Relaxed crystal structures

MgCdSi2P4 (I-4), relaxed in r2SCAN:
{"group": "I-4", "cell": {"a": 5.702, "c": 10.355}, "sites": [["Mg", "2a", 0, 0, 0], ["Cd", "2c", 0, 0.5, 0.25], ["Si", "2b", 0, 0, 0.5], ["Si", "2d", 0, 0.5, 0.75], ["P", "8g", 0.2056, 0.253, 0.6231]]}
